Relaxed structures: P63/mmc Ta3AlC2(0001) on R-3m KLaTe2(0001)

9 cells of Ta3AlC2(0001) on 4 of KLaTe2(0001), with [1-210] along [1-210]; the film is strained by +1.5% and +1.5% in the plane and −1.2% along its normal. The learned potential PET-MAD placed the film on the substrate, for up to three pairs of terminations. DFT then relaxed up to 6 Å on each side of the interface, with the rest of the substrate held and the rest of the film rigid, and the same atoms of each slab alone.

The interface (18 Al, 36 C, 12 K, 12 La, 54 Ta and 24 Te atoms), relaxed in r2SCAN+rVV10:
156
Lattice="-9.3835 0 0 4.6917 -8.1263 0 0 0 57.6" pbc="T T F"
K -2.374 -4.082 7.133
K -4.72 -0.019 7.133
Te 0.013 -5.412 9.02
Te -2.333 -1.349 9.02
Te -4.708 -5.43 9.057
Te -7.054 -1.367 9.057
La -2.369 -6.787 10.825
La 2.365 -6.765 10.803
La -4.714 -2.724 10.825
La 0.019 -2.702 10.803
Te -2.346 -4.063 12.583
Te 2.346 -4.063 12.583
Te -4.692 0 12.583
Te 0 0 12.583
K -4.692 -5.418 14.846
K 0 -5.418 14.846
K -7.038 -1.354 14.846
K -2.346 -1.354 14.846
Te -2.346 -6.772 17.11
Te 2.346 -6.772 17.11
Te -4.692 -2.709 17.11
Te 0 -2.709 17.11
La -2.346 -4.063 18.89
La 2.346 -4.063 18.89
La -4.692 0 18.89
La 0 0 18.89
Te -4.692 -5.418 20.669
Te 0 -5.418 20.669
Te -7.038 -1.354 20.669
Te -2.346 -1.354 20.669
K -2.346 -6.772 22.933
K 2.346 -6.772 22.933
K -4.692 -2.709 22.933
K 0 -2.709 22.933
Te -2.346 -4.063 25.197
Te 2.346 -4.063 25.197
Te -4.692 0 25.197
Te 0 0 25.197
La -4.713 -5.428 26.976
La 0.016 -5.408 26.993
La -7.058 -1.364 26.976
La -2.331 -1.343 26.992
Te -2.379 -6.786 28.712
Te -4.727 -2.727 28.703
Te 0.024 -2.693 28.746
Te 2.371 -6.754 28.752
K -2.365 -4.062 30.663
K -4.706 -0.011 30.655
Ta -4.083 -6.304 33.959
Ta -0.964 -6.306 33.976
Ta 2.159 -6.314 33.951
Ta -5.644 -3.595 33.956
Ta -2.529 -3.599 34.008
Ta 0.594 -3.604 33.954
Ta -7.213 -0.888 33.962
Ta -4.088 -0.896 33.997
Ta -0.969 -0.896 33.959
C -2.514 -7.224 35.129
C 0.622 -7.216 35.136
C 3.745 -7.221 35.115
C -4.084 -4.519 35.138
C -0.937 -4.512 35.14
C 2.182 -4.513 35.112
C -5.645 -1.808 35.134
C -2.502 -1.797 35.147
C 0.617 -1.806 35.117
Ta -0.949 -8.121 36.441
Ta 2.186 -8.116 36.44
Ta -5.645 -5.418 36.429
Ta -2.511 -5.418 36.444
Ta 0.622 -5.413 36.436
Ta -7.208 -2.71 36.429
Ta -4.079 -2.708 36.448
Ta -0.939 -2.704 36.441
Ta -8.771 0 36.43
C -4.072 -6.324 37.753
C -0.94 -6.321 37.757
C 2.187 -6.319 37.759
C -5.637 -3.616 37.754
C -2.504 -3.613 37.758
C 0.625 -3.613 37.758
C -7.2 -0.906 37.752
C -4.068 -0.902 37.757
C -0.939 -0.902 37.757
Ta -2.479 -7.24 38.979
Ta 0.648 -7.24 38.979
Ta 3.776 -7.24 38.979
Ta -4.043 -4.531 38.979
Ta -0.915 -4.531 38.979
Ta 2.212 -4.531 38.979
Ta -5.607 -1.822 38.979
Ta -2.479 -1.822 38.979
Ta 0.648 -1.822 38.979
Al -5.606 -5.435 41.179
Al -2.478 -5.435 41.179
Al 0.649 -5.435 41.179
Al -7.17 -2.726 41.179
Al -4.042 -2.726 41.179
Al -0.914 -2.726 41.179
Al -8.734 -0.017 41.179
Al -5.606 -0.017 41.179
Al -2.478 -0.017 41.179
Ta -2.478 -7.239 43.381
Ta 0.65 -7.239 43.381
Ta 3.778 -7.239 43.381
Ta -4.042 -4.53 43.381
Ta -0.914 -4.53 43.381
Ta 2.214 -4.53 43.381
Ta -5.605 -1.821 43.381
Ta -2.478 -1.821 43.381
Ta 0.65 -1.821 43.381
C -4.041 -6.337 44.614
C -0.913 -6.337 44.614
C 2.215 -6.337 44.614
C -5.605 -3.628 44.614
C -2.477 -3.628 44.614
C 0.651 -3.628 44.614
C -7.169 -0.92 44.614
C -4.041 -0.92 44.614
C -0.913 -0.92 44.614
Ta -5.605 -5.433 45.91
Ta -2.478 -5.433 45.91
Ta 0.65 -5.433 45.91
Ta -7.169 -2.724 45.91
Ta -4.041 -2.724 45.91
Ta -0.914 -2.724 45.91
Ta -8.733 -0.015 45.91
Ta -5.605 -0.015 45.91
Ta -2.477 -0.015 45.91
C -2.478 -7.24 47.207
C 0.65 -7.24 47.207
C 3.778 -7.24 47.207
C -4.041 -4.531 47.207
C -0.914 -4.531 47.207
C 2.214 -4.531 47.207
C -5.605 -1.822 47.207
C -2.478 -1.822 47.207
C 0.65 -1.822 47.207
Ta -4.042 -6.337 48.42
Ta -0.914 -6.337 48.42
Ta 2.213 -6.337 48.42
Ta -5.606 -3.628 48.42
Ta -2.478 -3.628 48.42
Ta 0.65 -3.628 48.42
Ta -7.17 -0.919 48.42
Ta -4.042 -0.919 48.42
Ta -0.914 -0.919 48.42
Al -5.606 -5.43 50.592
Al -2.478 -5.43 50.592
Al 0.649 -5.43 50.592
Al -7.17 -2.721 50.592
Al -4.042 -2.721 50.592
Al -0.915 -2.721 50.592
Al -8.734 -0.013 50.592
Al -5.606 -0.013 50.592
Al -2.479 -0.013 50.592

The strained slab of P63/mmc Ta3AlC2(0001) alone (18 Al, 36 C and 54 Ta atoms), relaxed in r2SCAN+rVV10:
108
Lattice="-9.3835 0 0 4.6917 -8.1263 0 0 0 30.24" pbc="T T F"
Ta -4.115 -6.287 6.816
Ta -0.987 -6.287 6.816
Ta 2.141 -6.287 6.816
Ta -5.679 -3.578 6.816
Ta -2.551 -3.578 6.816
Ta 0.577 -3.578 6.816
Ta -7.242 -0.869 6.816
Ta -4.115 -0.869 6.816
Ta -0.987 -0.869 6.816
C -2.536 -7.198 7.979
C 0.592 -7.198 7.979
C 3.72 -7.198 7.979
C -4.1 -4.489 7.979
C -0.972 -4.489 7.979
C 2.156 -4.489 7.979
C -5.664 -1.781 7.979
C -2.536 -1.781 7.979
C 0.592 -1.781 7.979
Ta -4.102 -8.1 9.287
Ta -0.974 -8.1 9.287
Ta 2.154 -8.1 9.287
Ta -5.665 -5.391 9.287
Ta -2.538 -5.391 9.287
Ta 0.59 -5.391 9.287
Ta -7.229 -2.683 9.287
Ta -4.102 -2.683 9.287
Ta -0.974 -2.683 9.287
C -4.095 -6.298 10.607
C -0.967 -6.298 10.607
C 2.161 -6.298 10.607
C -5.658 -3.59 10.607
C -2.531 -3.59 10.607
C 0.597 -3.59 10.607
C -7.222 -0.881 10.607
C -4.094 -0.881 10.607
C -0.967 -0.881 10.607
Ta -2.504 -7.217 11.829
Ta 0.624 -7.217 11.829
Ta 3.752 -7.217 11.829
Ta -4.067 -4.508 11.829
Ta -0.94 -4.508 11.829
Ta 2.188 -4.508 11.829
Ta -5.631 -1.799 11.829
Ta -2.504 -1.799 11.829
Ta 0.624 -1.799 11.829
Al -4.066 -8.12 14.029
Al -0.939 -8.12 14.029
Al 2.189 -8.12 14.029
Al -5.63 -5.412 14.029
Al -2.503 -5.412 14.029
Al 0.625 -5.412 14.029
Al -7.194 -2.703 14.029
Al -4.066 -2.703 14.029
Al -0.939 -2.703 14.029
Ta -2.502 -7.216 16.232
Ta 0.626 -7.216 16.232
Ta 3.754 -7.216 16.232
Ta -4.066 -4.507 16.232
Ta -0.938 -4.507 16.232
Ta 2.19 -4.507 16.232
Ta -5.63 -1.798 16.232
Ta -2.502 -1.798 16.232
Ta 0.626 -1.798 16.232
C -4.065 -6.314 17.465
C -0.937 -6.314 17.465
C 2.191 -6.314 17.465
C -5.629 -3.605 17.465
C -2.501 -3.605 17.465
C 0.627 -3.605 17.465
C -7.193 -0.897 17.465
C -4.065 -0.897 17.465
C -0.937 -0.897 17.465
Ta -4.066 -8.119 18.761
Ta -0.938 -8.119 18.761
Ta 2.19 -8.119 18.761
Ta -5.63 -5.41 18.761
Ta -2.502 -5.41 18.761
Ta 0.626 -5.41 18.761
Ta -7.194 -2.701 18.761
Ta -4.066 -2.701 18.761
Ta -0.938 -2.701 18.761
C -2.502 -7.217 20.058
C 0.626 -7.217 20.058
C 3.754 -7.217 20.058
C -4.066 -4.508 20.058
C -0.938 -4.508 20.058
C 2.19 -4.508 20.058
C -5.63 -1.799 20.058
C -2.502 -1.799 20.058
C 0.626 -1.799 20.058
Ta -4.066 -6.314 21.271
Ta -0.939 -6.314 21.271
Ta 2.189 -6.314 21.271
Ta -5.63 -3.605 21.271
Ta -2.502 -3.605 21.271
Ta 0.625 -3.605 21.271
Ta -7.194 -0.896 21.271
Ta -4.066 -0.896 21.271
Ta -0.939 -0.896 21.271
Al -4.067 -8.116 23.442
Al -0.939 -8.116 23.442
Al 2.189 -8.116 23.442
Al -5.631 -5.407 23.442
Al -2.503 -5.407 23.442
Al 0.625 -5.407 23.442
Al -7.195 -2.698 23.442
Al -4.067 -2.698 23.442
Al -0.939 -2.698 23.442

The interface (18 Al, 36 C, 12 K, 12 La, 54 Ta and 24 Te atoms), relaxed in r2SCAN+rVV10:
156
Lattice="-9.3835 0 0 4.6917 -8.1263 0 0 0 57.6" pbc="T T F"
K -2.374 -4.082 7.021
K -4.72 -0.019 7.021
Te -4.708 -5.43 8.945
Te 0.013 -5.412 8.908
Te -7.054 -1.367 8.945
Te -2.333 -1.349 8.908
La -2.369 -6.787 10.713
La 2.365 -6.765 10.691
La -4.714 -2.724 10.713
La 0.019 -2.702 10.691
Te -2.346 -4.063 12.471
Te 2.346 -4.063 12.471
Te -4.692 0 12.471
Te 0 0 12.471
K -4.692 -5.418 14.735
K 0 -5.418 14.735
K -7.038 -1.354 14.735
K -2.346 -1.354 14.735
Te -2.346 -6.772 16.998
Te 2.346 -6.772 16.998
Te -4.692 -2.709 16.998
Te 0 -2.709 16.998
La -2.346 -4.063 18.778
La 2.346 -4.063 18.778
La -4.692 0 18.778
La 0 0 18.778
Te -4.692 -5.418 20.558
Te 0 -5.418 20.558
Te -7.038 -1.354 20.558
Te -2.346 -1.354 20.558
K -2.346 -6.772 22.821
K 2.346 -6.772 22.821
K -4.692 -2.709 22.821
K 0 -2.709 22.821
Te -2.346 -4.063 25.085
Te 2.346 -4.063 25.085
Te -4.692 0 25.085
Te 0 0 25.085
La -4.71 -5.43 26.871
La 0.016 -5.407 26.883
La -7.056 -1.365 26.876
La -2.329 -1.347 26.88
Te -2.375 -6.782 28.639
Te 2.367 -6.761 28.638
Te -4.716 -2.732 28.629
Te 0.019 -2.697 28.655
K -2.344 -4.057 30.61
K -4.688 -0.017 30.56
Al -1.8 -7.441 33.849
Al -0.26 -4.986 33.841
Al -7.981 -2.046 33.847
Al -2.195 -1.874 33.837
Al 1.136 -7.442 33.893
Al -5.124 -7.312 33.949
Al -5.058 -1.978 33.852
Al -6.578 -4.782 33.968
Al -3.661 -4.808 33.951
Ta -0.387 -2.938 35.986
Ta -8.194 -0.223 36.042
Ta -1.952 -5.647 36.07
Ta 1.194 -5.65 36.114
Ta -6.62 -2.941 36.103
Ta -3.521 -2.942 36.094
Ta -5.063 -0.231 36.107
Ta -1.948 -0.218 36.094
Ta -5.079 -5.646 36.166
C -3.491 -6.564 37.339
C -0.383 -6.544 37.333
C -1.929 -3.835 37.307
C 1.171 -3.828 37.316
C -6.643 -1.131 37.325
C -3.5 -1.137 37.34
C -0.371 -1.145 37.297
C 2.744 -6.559 37.364
C -5.07 -3.833 37.359
Ta -5.064 -7.461 38.639
Ta -1.944 -7.452 38.636
Ta 1.191 -7.455 38.648
Ta -3.498 -4.746 38.64
Ta -0.38 -4.736 38.626
Ta -8.205 -2.037 38.622
Ta -5.067 -2.038 38.648
Ta -1.935 -2.04 38.623
Ta -6.636 -4.744 38.654
C -5.066 -5.65 39.934
C -1.938 -5.65 39.934
C 1.19 -5.65 39.934
C -6.63 -2.941 39.934
C -3.502 -2.941 39.934
C -0.374 -2.941 39.934
C -8.194 -0.233 39.934
C -5.066 -0.233 39.934
C -1.938 -0.233 39.934
Ta -3.501 -6.553 41.168
Ta -0.373 -6.553 41.168
Ta 2.755 -6.553 41.168
Ta -5.065 -3.844 41.168
Ta -1.937 -3.844 41.168
Ta 1.191 -3.844 41.168
Ta -6.629 -1.136 41.168
Ta -3.501 -1.136 41.168
Ta -0.373 -1.136 41.168
Al -5.065 -7.455 43.364
Al -1.937 -7.455 43.364
Al 1.191 -7.455 43.364
Al -6.628 -4.746 43.364
Al -3.501 -4.746 43.364
Al -0.373 -4.746 43.364
Al -8.192 -2.037 43.364
Al -5.065 -2.037 43.364
Al -1.937 -2.037 43.364
Ta -3.502 -6.553 45.565
Ta -0.374 -6.553 45.565
Ta 2.753 -6.553 45.565
Ta -5.066 -3.844 45.565
Ta -1.938 -3.844 45.565
Ta 1.189 -3.844 45.565
Ta -6.63 -1.136 45.565
Ta -3.502 -1.136 45.565
Ta -0.375 -1.136 45.565
C -5.063 -5.649 46.784
C -1.935 -5.649 46.784
C 1.193 -5.649 46.784
C -6.627 -2.941 46.784
C -3.499 -2.941 46.784
C -0.371 -2.941 46.784
C -8.19 -0.232 46.784
C -5.063 -0.232 46.784
C -1.935 -0.232 46.784
Ta -5.06 -7.453 48.088
Ta -1.932 -7.453 48.088
Ta 1.196 -7.453 48.088
Ta -6.623 -4.744 48.088
Ta -3.496 -4.744 48.088
Ta -0.368 -4.744 48.088
Ta -8.187 -2.035 48.088
Ta -5.059 -2.035 48.088
Ta -1.932 -2.035 48.088
C -3.501 -6.552 49.385
C -0.373 -6.552 49.385
C 2.755 -6.552 49.385
C -5.065 -3.843 49.385
C -1.937 -3.843 49.385
C 1.191 -3.843 49.385
C -6.629 -1.134 49.385
C -3.501 -1.134 49.385
C -0.373 -1.134 49.385
Ta -5.069 -5.648 50.596
Ta -1.941 -5.648 50.596
Ta 1.187 -5.648 50.596
Ta -6.633 -2.939 50.596
Ta -3.505 -2.939 50.596
Ta -0.377 -2.939 50.596
Ta -8.197 -0.23 50.596
Ta -5.069 -0.23 50.596
Ta -1.941 -0.23 50.596

The strained slab of P63/mmc Ta3AlC2(0001) alone (18 Al, 36 C and 54 Ta atoms), relaxed in r2SCAN+rVV10:
108
Lattice="-9.3835 0 0 4.6917 -8.1263 0 0 0 30.24" pbc="T T F"
Al -1.924 -7.453 6.73
Al 1.202 -7.453 6.73
Al -5.055 -7.449 6.73
Al -6.615 -4.742 6.73
Al -3.492 -4.739 6.73
Al -0.361 -4.738 6.73
Al -8.181 -2.035 6.73
Al -5.052 -2.033 6.731
Al -1.927 -2.035 6.731
Ta -5.059 -5.641 8.928
Ta -1.931 -5.641 8.926
Ta 1.197 -5.641 8.926
Ta -6.623 -2.932 8.928
Ta -3.495 -2.932 8.929
Ta -0.367 -2.932 8.928
Ta -8.187 -0.224 8.927
Ta -5.058 -0.224 8.928
Ta -1.931 -0.224 8.928
C -3.493 -6.545 10.173
C -0.365 -6.545 10.172
C 2.762 -6.545 10.173
C -5.057 -3.836 10.174
C -1.929 -3.837 10.173
C 1.199 -3.836 10.173
C -6.621 -1.127 10.173
C -3.493 -1.127 10.174
C -0.365 -1.127 10.173
Ta -5.056 -7.449 11.482
Ta -1.928 -7.449 11.481
Ta 1.2 -7.448 11.482
Ta -6.62 -4.74 11.482
Ta -3.492 -4.74 11.482
Ta -0.364 -4.74 11.482
Ta -8.183 -2.031 11.482
Ta -5.056 -2.031 11.482
Ta -1.928 -2.031 11.482
C -5.053 -5.644 12.774
C -1.925 -5.644 12.774
C 1.202 -5.644 12.774
C -6.617 -2.935 12.774
C -3.489 -2.935 12.774
C -0.362 -2.935 12.774
C -8.181 -0.227 12.774
C -5.053 -0.227 12.774
C -1.925 -0.227 12.774
Ta -3.489 -6.547 14.008
Ta -0.361 -6.547 14.008
Ta 2.767 -6.547 14.008
Ta -5.052 -3.838 14.008
Ta -1.925 -3.838 14.008
Ta 1.203 -3.838 14.008
Ta -6.616 -1.13 14.008
Ta -3.489 -1.13 14.008
Ta -0.361 -1.13 14.008
Al -5.052 -7.449 16.204
Al -1.924 -7.449 16.204
Al 1.204 -7.449 16.204
Al -6.616 -4.74 16.204
Al -3.488 -4.74 16.204
Al -0.36 -4.74 16.204
Al -8.18 -2.031 16.204
Al -5.052 -2.031 16.204
Al -1.924 -2.031 16.204
Ta -3.49 -6.547 18.405
Ta -0.362 -6.547 18.405
Ta 2.766 -6.547 18.405
Ta -5.054 -3.838 18.405
Ta -1.926 -3.838 18.405
Ta 1.202 -3.838 18.405
Ta -6.618 -1.13 18.405
Ta -3.49 -1.13 18.405
Ta -0.362 -1.13 18.405
C -5.05 -5.644 19.624
C -1.922 -5.644 19.624
C 1.205 -5.644 19.624
C -6.614 -2.935 19.624
C -3.486 -2.935 19.624
C -0.358 -2.935 19.624
C -8.178 -0.226 19.624
C -5.05 -0.226 19.624
C -1.922 -0.226 19.624
Ta -5.047 -7.447 20.928
Ta -1.919 -7.447 20.928
Ta 1.209 -7.447 20.928
Ta -6.611 -4.738 20.928
Ta -3.483 -4.738 20.928
Ta -0.355 -4.738 20.928
Ta -8.175 -2.029 20.928
Ta -5.047 -2.029 20.928
Ta -1.919 -2.029 20.928
C -3.488 -6.546 22.225
C -0.36 -6.546 22.225
C 2.767 -6.546 22.225
C -5.052 -3.837 22.225
C -1.924 -3.837 22.225
C 1.203 -3.837 22.225
C -6.616 -1.128 22.225
C -3.488 -1.128 22.225
C -0.36 -1.128 22.225
Ta -5.056 -5.642 23.436
Ta -1.928 -5.642 23.436
Ta 1.199 -5.642 23.436
Ta -6.62 -2.933 23.436
Ta -3.492 -2.933 23.436
Ta -0.365 -2.933 23.436
Ta -8.184 -0.224 23.436
Ta -5.056 -0.224 23.436
Ta -1.929 -0.224 23.436
